Relaxed structures from a DFT study of these cases:
- AsH3 adsorbed on Si0.5Ge0.5(100)-(2×1), with one Cl on each dimer atom
- the reaction Cl* + AsH3 → AsH2* + HCl on Si0.5Ge0.5(100)-(2×1), with one Cl on each dimer atom
- the reaction AsH3 → AsH2* + H* on Si0.5Ge0.5(100)-(2×1), with one Cl on each dimer atom

They can include metastable forms and reference structures, such as a clean host or a free molecule. Learned potentials proposed many of the starting structures, and made any amorphous part.

A slab (AsCl8Ge28H19Si28), relaxed in r2SCAN+rVV10 with the first 32 atoms held:
84
Lattice="11.0667 0 0 0 11.0667 0 0 0 27.5" pbc="T T F"
H 3.596 0.844 6.008
H 9.13 0.837 6.006
H 4.704 1.918 6.013
H 10.255 1.961 6.027
H 0.814 3.578 6.035
H 6.37 3.603 6.013
H 1.926 4.693 6.019
H 7.489 4.716 6.039
H 9.122 6.337 6.039
H 3.593 6.368 6
H 4.722 7.494 6.027
H 10.248 7.492 6.04
H 0.82 9.111 6.042
H 6.348 9.117 6.04
H 1.931 10.231 6.012
H 7.464 10.232 6.009
Ge 2.767 0 6.954
Ge 8.3 0 6.954
Si 0 2.767 6.954
Ge 5.533 2.767 6.954
Ge 2.767 5.533 6.954
Si 8.3 5.533 6.954
Si 0 8.3 6.954
Si 5.533 8.3 6.954
Si 1.383 1.383 8.337
Ge 6.917 1.383 8.337
Si 4.15 4.15 8.337
Ge 9.683 4.15 8.337
Si 1.383 6.917 8.337
Si 6.917 6.917 8.337
Ge 4.15 9.683 8.337
Ge 9.683 9.683 8.337
Si 2.725 2.805 9.667
Si 0.047 5.514 9.697
Ge 5.537 5.533 9.717
Ge 2.753 8.281 9.735
Si 8.258 8.301 9.682
Si 5.546 11.048 9.709
Ge 0.001 0.044 9.756
Ge 8.331 2.743 9.78
Ge 4.114 1.383 10.986
Ge 9.66 6.897 10.987
Si 1.366 4.126 11.12
Si 6.937 4.163 11.061
Si 1.4 9.702 11.059
Si 9.715 1.4 11.216
Ge 4.163 6.922 11.208
Ge 6.904 9.665 11.156
Ge 5.537 2.773 12.367
Si 8.28 5.54 12.374
Ge 11.053 8.321 12.365
Si 2.768 11.057 12.374
Si 0.035 2.766 12.565
Ge 2.729 5.491 12.589
Si 5.537 8.307 12.628
Ge 8.337 11.061 12.612
Si 1.434 1.296 13.824
Si 6.969 6.847 13.845
Si 4.103 9.769 13.844
Ge 6.833 1.414 13.926
Ge 4.218 4.097 13.932
Ge 9.654 4.229 13.861
Ge 1.295 6.964 13.916
Si 9.772 9.628 13.894
Si 5.016 0.443 15.128
Ge 3.271 2.18 15.112
Ge 7.761 3.324 15.13
Si 6.039 5.094 15.119
Si 10.549 6.036 15.146
Ge 8.813 7.779 15.086
Ge 2.248 8.88 15.089
Si 0.48 10.608 15.078
Cl 11.047 0.066 16.993
Cl 5.557 5.624 17.038
Cl 5.498 10.983 17.044
Cl 2.719 2.686 17.14
Cl 11.013 5.539 17.075
Cl 8.247 8.317 17.104
Cl 2.762 8.393 17.134
Cl 8.271 2.845 17.175
H 4.558 7.345 19.528
H 6.678 7.092 19.947
As 5.704 8.255 19.924
H 5.39 8.081 21.398

A slab (AsCl8Ge28H19Si28), relaxed in r2SCAN+rVV10 with the first 32 atoms held:
84
Lattice="11.0667 0 0 0 11.0667 0 0 0 27.5" pbc="T T F"
H 3.596 0.844 6.008
H 9.13 0.837 6.006
H 4.704 1.918 6.013
H 10.255 1.961 6.027
H 0.814 3.578 6.035
H 6.37 3.603 6.013
H 1.926 4.693 6.019
H 7.489 4.716 6.039
H 9.122 6.337 6.039
H 3.593 6.368 6
H 4.722 7.494 6.027
H 10.248 7.492 6.04
H 0.82 9.111 6.042
H 6.348 9.117 6.04
H 1.931 10.231 6.012
H 7.464 10.232 6.009
Ge 2.767 0 6.954
Ge 8.3 0 6.954
Si 0 2.767 6.954
Ge 5.533 2.767 6.954
Ge 2.767 5.533 6.954
Si 8.3 5.533 6.954
Si 0 8.3 6.954
Si 5.533 8.3 6.954
Si 1.383 1.383 8.337
Ge 6.917 1.383 8.337
Si 4.15 4.15 8.337
Ge 9.683 4.15 8.337
Si 1.383 6.917 8.337
Si 6.917 6.917 8.337
Ge 4.15 9.683 8.337
Ge 9.683 9.683 8.337
Si 2.724 2.806 9.667
Si 0.046 5.514 9.697
Ge 5.537 5.532 9.717
Ge 2.752 8.279 9.735
Si 8.26 8.301 9.682
Si 5.545 11.048 9.709
Ge 0.001 0.043 9.756
Ge 8.33 2.743 9.779
Ge 4.114 1.384 10.985
Ge 9.659 6.898 10.987
Si 1.365 4.126 11.119
Si 6.937 4.163 11.062
Si 1.399 9.7 11.059
Si 9.714 1.401 11.214
Ge 4.164 6.923 11.208
Ge 6.905 9.664 11.155
Ge 5.536 2.775 12.367
Si 8.281 5.541 12.375
Ge 11.054 8.32 12.366
Si 2.769 11.057 12.373
Si 0.033 2.766 12.563
Ge 2.729 5.491 12.588
Si 5.538 8.306 12.629
Ge 8.338 11.06 12.613
Si 1.434 1.297 13.821
Si 6.97 6.847 13.849
Si 4.103 9.768 13.844
Ge 6.834 1.415 13.925
Ge 4.218 4.099 13.933
Ge 9.653 4.227 13.862
Ge 1.296 6.963 13.918
Si 9.775 9.627 13.895
Si 5.013 0.447 15.124
Ge 3.268 2.184 15.112
Ge 7.76 3.324 15.132
Si 6.037 5.094 15.124
Si 10.55 6.034 15.146
Ge 8.816 7.779 15.09
Ge 2.247 8.88 15.09
Si 0.482 10.609 15.077
Cl 11.055 0.076 16.993
Cl 5.556 5.623 17.042
Cl 5.491 10.998 17.046
Cl 2.72 2.682 17.144
Cl 11.014 5.534 17.073
Cl 8.272 8.317 17.117
Cl 2.751 8.398 17.136
Cl 8.278 2.844 17.175
H 7.973 10.933 18.759
As 8.849 0.261 19.929
H 9.004 9.882 20.357
H 7.642 0.445 20.828

A slab (AsCl8Ge28H19Si28), relaxed in r2SCAN+rVV10 with the first 32 atoms held:
84
Lattice="11.0667 0 0 0 11.0667 0 0 0 27.5" pbc="T T F"
H 3.596 0.844 6.008
H 9.13 0.837 6.006
H 4.704 1.918 6.013
H 10.255 1.961 6.027
H 0.814 3.578 6.035
H 6.37 3.603 6.013
H 1.926 4.693 6.019
H 7.489 4.716 6.039
H 9.122 6.337 6.039
H 3.593 6.368 6
H 4.722 7.494 6.027
H 10.248 7.492 6.04
H 0.82 9.111 6.042
H 6.348 9.117 6.04
H 1.931 10.231 6.012
H 7.464 10.232 6.009
Ge 2.767 0 6.954
Ge 8.3 0 6.954
Si 0 2.767 6.954
Ge 5.533 2.767 6.954
Ge 2.767 5.533 6.954
Si 8.3 5.533 6.954
Si 0 8.3 6.954
Si 5.533 8.3 6.954
Si 1.383 1.383 8.337
Ge 6.917 1.383 8.337
Si 4.15 4.15 8.337
Ge 9.683 4.15 8.337
Si 1.383 6.917 8.337
Si 6.917 6.917 8.337
Ge 4.15 9.683 8.337
Ge 9.683 9.683 8.337
Si 2.725 2.805 9.669
Si 0.046 5.513 9.698
Ge 5.537 5.532 9.717
Ge 2.752 8.28 9.736
Si 8.26 8.301 9.682
Si 5.545 11.048 9.71
Ge 0.002 0.043 9.757
Ge 8.33 2.743 9.78
Ge 4.113 1.383 10.989
Ge 9.66 6.898 10.989
Si 1.365 4.126 11.121
Si 6.937 4.163 11.063
Si 1.399 9.701 11.062
Si 9.714 1.401 11.215
Ge 4.163 6.923 11.208
Ge 6.905 9.665 11.156
Ge 5.536 2.775 12.371
Si 8.281 5.541 12.377
Ge 11.054 8.32 12.369
Si 2.768 11.057 12.381
Si 0.034 2.765 12.566
Ge 2.729 5.491 12.591
Si 5.537 8.307 12.629
Ge 8.337 11.06 12.614
Si 1.433 1.298 13.831
Si 6.968 6.847 13.849
Ge 6.834 1.415 13.928
Ge 4.217 4.099 13.938
Ge 9.654 4.227 13.866
Ge 1.297 6.964 13.923
Si 9.775 9.629 13.897
Si 4.105 9.768 13.851
Si 5.017 0.445 15.134
Ge 3.27 2.182 15.121
Ge 7.761 3.326 15.135
Si 6.037 5.095 15.128
Ge 8.813 7.781 15.09
Ge 2.248 8.88 15.098
Si 0.479 10.608 15.087
Si 10.549 6.036 15.151
Cl 11.04 0.057 17.005
Cl 5.559 5.622 17.047
Cl 11.006 5.545 17.083
Cl 8.249 8.309 17.115
Cl 2.751 8.4 17.145
Cl 5.509 10.996 17.053
Cl 2.719 2.68 17.153
Cl 8.276 2.852 17.181
H 8.443 0.437 18.893
H 9.551 9.909 19.873
As 8.143 10.463 19.952
H 8.525 0.351 21.068

A slab (AsCl8Ge28H19Si28), relaxed in r2SCAN+rVV10 with the first 32 atoms held:
84
Lattice="11.0667 0 0 0 11.0667 0 0 0 27.5" pbc="T T F"
H 3.596 0.844 6.008
H 9.13 0.837 6.006
H 4.704 1.918 6.013
H 10.255 1.961 6.027
H 0.814 3.578 6.035
H 6.37 3.603 6.013
H 1.926 4.693 6.019
H 7.489 4.716 6.039
H 9.122 6.337 6.039
H 3.593 6.368 6
H 4.722 7.494 6.027
H 10.248 7.492 6.04
H 0.82 9.111 6.042
H 6.348 9.117 6.04
H 1.931 10.231 6.012
H 7.464 10.232 6.009
Ge 2.767 0 6.954
Ge 8.3 0 6.954
Si 0 2.767 6.954
Ge 5.533 2.767 6.954
Ge 2.767 5.533 6.954
Si 8.3 5.533 6.954
Si 0 8.3 6.954
Si 5.533 8.3 6.954
Si 1.383 1.383 8.337
Ge 6.917 1.383 8.337
Si 4.15 4.15 8.337
Ge 9.683 4.15 8.337
Si 1.383 6.917 8.337
Si 6.917 6.917 8.337
Ge 4.15 9.683 8.337
Ge 9.683 9.683 8.337
Si 2.724 2.806 9.667
Si 0.046 5.513 9.697
Ge 5.537 5.533 9.717
Ge 2.752 8.28 9.735
Si 8.26 8.301 9.682
Si 5.545 11.048 9.709
Ge 0.001 0.043 9.756
Ge 8.33 2.743 9.779
Ge 4.113 1.383 10.985
Ge 9.66 6.898 10.987
Si 1.365 4.126 11.12
Si 6.937 4.163 11.061
Si 1.399 9.701 11.06
Si 9.715 1.401 11.215
Ge 4.164 6.923 11.208
Ge 6.905 9.664 11.155
Ge 5.536 2.774 12.367
Si 8.282 5.541 12.373
Ge 11.054 8.32 12.367
Si 2.769 11.057 12.375
Si 0.034 2.765 12.565
Ge 2.729 5.492 12.589
Si 5.537 8.307 12.628
Ge 8.338 11.06 12.612
Si 1.434 1.297 13.825
Si 6.97 6.847 13.845
Si 4.103 9.768 13.846
Ge 6.833 1.414 13.923
Ge 4.218 4.099 13.933
Ge 9.652 4.226 13.861
Ge 1.296 6.963 13.919
Si 9.775 9.629 13.895
Si 5.016 0.445 15.127
Ge 3.271 2.183 15.113
Ge 7.761 3.322 15.131
Si 6.041 5.093 15.118
Si 10.546 6.036 15.143
Ge 8.812 7.782 15.09
Ge 2.246 8.881 15.091
Si 0.48 10.61 15.082
Cl 11.05 0.069 16.998
Cl 5.564 5.629 17.036
Cl 5.501 10.995 17.045
Cl 2.727 2.689 17.145
Cl 10.999 5.537 17.074
Cl 8.262 8.312 17.115
Cl 2.755 8.398 17.138
Cl 8.27 2.839 17.174
H 2.43 5.385 18.747
As 3.298 5.811 19.913
H 3.479 4.373 20.359
H 2.087 5.984 20.81

A slab (AsCl8Ge28H19Si28), relaxed in r2SCAN+rVV10 with the first 32 atoms held:
84
Lattice="11.0667 0 0 0 11.0667 0 0 0 27.5" pbc="T T F"
H 3.596 0.844 6.008
H 9.13 0.837 6.006
H 4.704 1.918 6.013
H 10.255 1.961 6.027
H 0.814 3.578 6.035
H 6.37 3.603 6.013
H 1.926 4.693 6.019
H 7.489 4.716 6.039
H 9.122 6.337 6.039
H 3.593 6.368 6
H 4.722 7.494 6.027
H 10.248 7.492 6.04
H 0.82 9.111 6.042
H 6.348 9.117 6.04
H 1.931 10.231 6.012
H 7.464 10.232 6.009
Ge 2.767 0 6.954
Ge 8.3 0 6.954
Si 0 2.767 6.954
Ge 5.533 2.767 6.954
Ge 2.767 5.533 6.954
Si 8.3 5.533 6.954
Si 0 8.3 6.954
Si 5.533 8.3 6.954
Si 1.383 1.383 8.337
Ge 6.917 1.383 8.337
Si 4.15 4.15 8.337
Ge 9.683 4.15 8.337
Si 1.383 6.917 8.337
Si 6.917 6.917 8.337
Ge 4.15 9.683 8.337
Ge 9.683 9.683 8.337
Si 2.725 2.805 9.668
Si 0.047 5.514 9.697
Ge 5.537 5.533 9.717
Ge 2.753 8.28 9.735
Si 8.259 8.301 9.682
Si 5.546 11.048 9.709
Ge 0.001 0.043 9.757
Ge 8.331 2.743 9.779
Ge 4.114 1.383 10.986
Ge 9.66 6.897 10.987
Si 1.366 4.126 11.12
Si 6.937 4.164 11.061
Si 1.4 9.701 11.059
Si 9.715 1.4 11.215
Ge 4.163 6.922 11.208
Ge 6.904 9.664 11.156
Ge 5.537 2.774 12.367
Si 8.28 5.541 12.374
Ge 11.054 8.321 12.365
Si 2.769 11.056 12.374
Si 0.034 2.766 12.565
Ge 2.728 5.491 12.59
Si 5.537 8.306 12.628
Ge 8.338 11.061 12.612
Si 1.433 1.296 13.823
Si 6.969 6.846 13.846
Si 4.103 9.767 13.844
Ge 6.833 1.415 13.925
Ge 4.219 4.098 13.933
Ge 9.653 4.228 13.862
Ge 1.294 6.962 13.918
Si 9.772 9.628 13.894
Si 5.016 0.443 15.126
Ge 3.271 2.179 15.109
Ge 7.76 3.325 15.131
Si 6.038 5.095 15.123
Si 10.546 6.036 15.146
Ge 8.811 7.78 15.087
Ge 2.247 8.879 15.089
Si 0.48 10.607 15.078
Cl 11.052 0.066 16.995
Cl 5.552 5.629 17.038
Cl 5.498 10.999 17.046
Cl 2.718 2.677 17.141
Cl 11.008 5.546 17.077
Cl 8.258 8.315 17.109
Cl 2.765 8.4 17.136
Cl 8.273 2.845 17.175
H 2.542 5.243 18.702
As 3.05 6.041 19.884
H 1.717 6.747 20.038
H 2.638 4.952 20.857

A slab (AsCl8Ge28H19Si28), relaxed in r2SCAN+rVV10 with the first 32 atoms held:
84
Lattice="11.0667 0 0 0 11.0667 0 0 0 27.5" pbc="T T F"
H 3.596 0.844 6.008
H 9.13 0.837 6.006
H 4.704 1.918 6.013
H 10.255 1.961 6.027
H 0.814 3.578 6.035
H 6.37 3.603 6.013
H 1.926 4.693 6.019
H 7.489 4.716 6.039
H 9.122 6.337 6.039
H 3.593 6.368 6
H 4.722 7.494 6.027
H 10.248 7.492 6.04
H 0.82 9.111 6.042
H 6.348 9.117 6.04
H 1.931 10.231 6.012
H 7.464 10.232 6.009
Ge 2.767 0 6.954
Ge 8.3 0 6.954
Si 0 2.767 6.954
Ge 5.533 2.767 6.954
Ge 2.767 5.533 6.954
Si 8.3 5.533 6.954
Si 0 8.3 6.954
Si 5.533 8.3 6.954
Si 1.383 1.383 8.337
Ge 6.917 1.383 8.337
Si 4.15 4.15 8.337
Ge 9.683 4.15 8.337
Si 1.383 6.917 8.337
Si 6.917 6.917 8.337
Ge 4.15 9.683 8.337
Ge 9.683 9.683 8.337
Si 2.724 2.806 9.668
Si 0.046 5.513 9.697
Ge 5.537 5.533 9.717
Ge 2.752 8.28 9.735
Si 8.26 8.301 9.682
Si 5.545 11.048 9.709
Ge 0.002 0.043 9.756
Ge 8.33 2.743 9.779
Ge 4.113 1.383 10.986
Ge 9.659 6.897 10.986
Si 1.365 4.126 11.119
Si 6.937 4.163 11.061
Si 1.4 9.701 11.059
Si 9.715 1.401 11.214
Ge 4.165 6.923 11.208
Ge 6.904 9.664 11.155
Ge 5.536 2.775 12.367
Si 8.281 5.54 12.375
Ge 11.054 8.32 12.364
Si 2.77 11.056 12.376
Si 0.034 2.765 12.564
Ge 2.73 5.491 12.589
Si 5.537 8.306 12.63
Ge 8.337 11.06 12.611
Si 1.434 1.297 13.824
Si 6.97 6.846 13.848
Si 4.104 9.768 13.849
Ge 6.834 1.415 13.923
Ge 4.218 4.099 13.934
Ge 9.653 4.226 13.862
Ge 1.296 6.963 13.917
Si 9.775 9.628 13.892
Si 5.016 0.447 15.127
Ge 3.27 2.183 15.114
Ge 7.762 3.322 15.133
Si 6.039 5.092 15.123
Si 10.55 6.034 15.145
Ge 8.816 7.779 15.086
Ge 2.243 8.882 15.089
Si 0.477 10.611 15.08
Cl 11.045 0.069 16.996
Cl 5.561 5.621 17.043
Cl 5.508 11.004 17.046
Cl 2.721 2.683 17.145
Cl 11.013 5.537 17.073
Cl 8.271 8.321 17.112
Cl 2.739 8.401 17.139
Cl 8.274 2.84 17.176
H 5.151 8.209 18.831
As 6.096 8.6 19.947
H 6.407 7.147 20.253
H 4.965 8.618 20.958

A slab (AsCl7Ge28H18Si28), relaxed in r2SCAN+rVV10 with the first 32 atoms held:
82
Lattice="11.0667 0 0 0 11.0667 0 0 0 27.5" pbc="T T F"
H 3.596 0.844 6.008
H 9.13 0.837 6.005
H 4.705 1.918 6.013
H 10.255 1.961 6.027
H 0.814 3.578 6.035
H 6.37 3.603 6.013
H 1.926 4.693 6.019
H 7.489 4.716 6.039
H 9.122 6.337 6.039
H 3.593 6.367 6
H 4.722 7.495 6.027
H 10.248 7.492 6.04
H 0.82 9.111 6.042
H 6.348 9.117 6.04
H 1.931 10.231 6.012
H 7.464 10.232 6.009
Ge 2.767 0 6.954
Ge 8.3 0 6.954
Si 0 2.767 6.954
Ge 5.533 2.767 6.954
Ge 2.767 5.533 6.954
Si 8.3 5.533 6.954
Si 0 8.3 6.954
Si 5.533 8.3 6.954
Si 1.383 1.383 8.337
Ge 6.917 1.383 8.337
Si 4.15 4.15 8.337
Ge 9.683 4.15 8.337
Si 1.383 6.917 8.337
Si 6.917 6.917 8.337
Ge 4.15 9.683 8.337
Ge 9.683 9.683 8.337
Si 2.725 2.804 9.667
Si 0.047 5.512 9.699
Ge 5.536 5.534 9.717
Ge 2.75 8.283 9.734
Si 8.259 8.301 9.681
Si 5.549 11.047 9.711
Ge 0.001 0.044 9.758
Ge 8.332 2.743 9.779
Ge 4.113 1.381 10.985
Ge 9.66 6.899 10.988
Si 1.364 4.12 11.121
Si 6.938 4.163 11.058
Si 1.398 9.702 11.062
Si 9.714 1.401 11.218
Ge 4.162 6.927 11.204
Ge 6.912 9.667 11.158
Ge 5.537 2.774 12.362
Si 8.28 5.54 12.372
Ge 11.045 8.327 12.369
Si 2.767 11.06 12.375
Si 0.036 2.758 12.572
Ge 2.725 5.494 12.58
Si 5.538 8.311 12.623
Ge 8.347 11.059 12.622
Si 1.423 1.274 13.835
Si 6.968 6.851 13.838
Si 4.105 9.772 13.84
Ge 6.831 1.415 13.923
Ge 4.219 4.106 13.92
Ge 9.654 4.228 13.862
Ge 1.291 6.961 13.908
Si 9.799 9.647 13.917
Si 5.007 0.454 15.123
Ge 3.261 2.192 15.088
Ge 7.752 3.331 15.122
Si 6.035 5.101 15.115
Si 10.543 6.042 15.144
Ge 8.81 7.79 15.072
Ge 2.249 8.875 15.073
Si 0.493 10.61 15.153
Cl 5.555 5.613 17.037
Cl 2.679 2.722 17.113
Cl 10.996 5.561 17.081
Cl 2.824 8.317 17.092
Cl 8.207 8.312 17.093
Cl 5.475 11.022 17.054
Cl 8.242 2.864 17.178
As 11.025 0.12 17.393
H 10.766 9.718 17.692
H 1.42 11.055 17.781

A slab (AsCl8Ge28H19Si28), relaxed in r2SCAN+rVV10 with the first 32 atoms held:
84
Lattice="11.0667 0 0 0 11.0667 0 0 0 27.5" pbc="T T F"
H 3.596 0.844 6.008
H 9.13 0.837 6.005
H 4.705 1.918 6.013
H 10.255 1.961 6.027
H 0.814 3.578 6.035
H 6.37 3.603 6.013
H 1.926 4.693 6.019
H 7.489 4.716 6.039
H 9.122 6.337 6.039
H 3.593 6.367 6
H 4.722 7.495 6.027
H 10.248 7.492 6.04
H 0.82 9.111 6.042
H 6.348 9.117 6.04
H 1.931 10.231 6.012
H 7.464 10.232 6.009
Ge 2.767 0 6.954
Ge 8.3 0 6.954
Si 0 2.767 6.954
Ge 5.533 2.767 6.954
Ge 2.767 5.533 6.954
Si 8.3 5.533 6.954
Si 0 8.3 6.954
Si 5.533 8.3 6.954
Si 1.383 1.383 8.337
Ge 6.917 1.383 8.337
Si 4.15 4.15 8.337
Ge 9.683 4.15 8.337
Si 1.383 6.917 8.337
Si 6.917 6.917 8.337
Ge 4.15 9.683 8.337
Ge 9.683 9.683 8.337
Si 2.724 2.806 9.668
Si 0.046 5.514 9.698
Ge 5.537 5.532 9.717
Ge 2.752 8.28 9.736
Si 8.26 8.301 9.682
Si 5.545 11.048 9.709
Ge 0.002 0.043 9.757
Ge 8.331 2.743 9.78
Ge 4.113 1.383 10.986
Ge 9.66 6.899 10.988
Si 1.365 4.127 11.12
Si 6.939 4.164 11.062
Si 1.399 9.701 11.06
Si 9.715 1.401 11.215
Ge 4.165 6.924 11.208
Ge 6.905 9.665 11.155
Ge 5.537 2.776 12.365
Si 8.282 5.542 12.376
Ge 11.054 8.322 12.367
Si 2.77 11.056 12.374
Si 0.034 2.766 12.564
Ge 2.729 5.493 12.588
Si 5.538 8.306 12.629
Ge 8.339 11.06 12.613
Si 1.434 1.296 13.823
Si 6.97 6.848 13.849
Si 4.104 9.767 13.846
Ge 6.833 1.416 13.922
Ge 4.219 4.099 13.931
Ge 9.652 4.227 13.863
Ge 1.296 6.965 13.918
Si 9.775 9.629 13.897
Si 5.016 0.445 15.125
Ge 3.271 2.181 15.108
Ge 7.758 3.325 15.13
Si 6.035 5.096 15.123
Si 10.551 6.035 15.145
Ge 8.815 7.78 15.093
Ge 2.248 8.881 15.094
Si 0.481 10.61 15.081
Cl 11.055 0.069 17
Cl 5.552 5.624 17.039
Cl 5.505 10.998 17.043
Cl 2.719 2.695 17.136
Cl 11.028 5.534 17.069
Cl 8.266 8.314 17.118
Cl 2.752 8.401 17.14
Cl 8.273 2.843 17.174
H 10.721 2.559 18.862
As 0.492 3.164 19.97
H 0.784 1.798 20.56
H 10.34 3.339 20.855
